Trigonal MgGa2Te4 from first principles

The starting structure is a guess, made by putting other elements into a known structure and scaling its cell.

Structure relaxed by HSE06+D3 in the program VASP. Also run on that structure: r2SCAN+rVV10 (VASP). Relaxed separately: r2SCAN+D3(BJ) (our DFT code).

Computing times, on virtual CPUs of a shared AMD EPYC server
Method | k-points | One run
HSE06+D3 (VASP) | 4×4×4 | not given
r2SCAN+D3(BJ) (our DFT code) | 7×7×7 | 57 s on 1 CPU
r2SCAN+rVV10 (VASP) | 7×7×7 | not given
HISS (our DFT code) | 4×4×4 | 49 s on 2 CPUs
One run is the wall time to compute the 7-atom cell from scratch, at fixed geometry with those k-points, plus any analysis of its bands, orbitals and charges, which differs between methods. Semilocal runs correct the energies, forces and stresses of HSE06+D3 (VASP) and HISS (our DFT code) for a coarse k-mesh, and a single run's time leaves them out.

Spin-orbit coupling is left out of the properties listed below, though the crystal holds Te. HSE06+D3 (VASP): In tests on layered crystals, this functional mostly had a layer's own lattice within 1%, but put the layers 2 to 3% too far apart. The HSE06+D3 k-mesh is coarse, which can put its gap about 0.05 eV off.

The crystal is trigonal (R-3m). Its primitive cell in JSON:
{"lattice_angstrom": [[-4.2164, 0.0, 0.0], [2.1082, -3.6515, 0.0], [2.1082, 1.2172, 14.0474]], "species": ["Mg", "Ga", "Ga", "Te", "Te", "Te", "Te"], "fractional": [[0.0, 0.0, 0.0], [0.4754, 0.2377, 0.7131], [0.5246, 0.7623, 0.2869], [0.2473, 0.1236, 0.371], [0.7527, 0.8764, 0.629], [0.5952, 0.2976, 0.8929], [0.4048, 0.7024, 0.1071]]}

At 0 K, rVV10 in our DFT code finds no imaginary vibration at the zone centre.

Property | Method and value
Band gap (eV) | HSE06+D3 gives 0.67, r2SCAN+D3(BJ) gives 0.30, r2SCAN+rVV10 gives 0.27
Formation energy (eV/atom) | r2SCAN+D3(BJ) gives −0.553
Volume per atom (Å³) | HSE06+D3 gives 30.90, r2SCAN+D3(BJ) gives 30.66
Harmonic-mean electron mass (m_e) | r2SCAN+D3(BJ) gives 0.103
Harmonic-mean hole mass (m_e) | r2SCAN+D3(BJ) gives 0.97

In HSE06+D3 the conduction edge is mainly Ga s and Te s. The hybrid HISS in our DFT code disagrees on the band gap, giving 0.99 eV. Local-orbital LDA in the program CP2K disagrees on the band gap, giving 0.00 eV.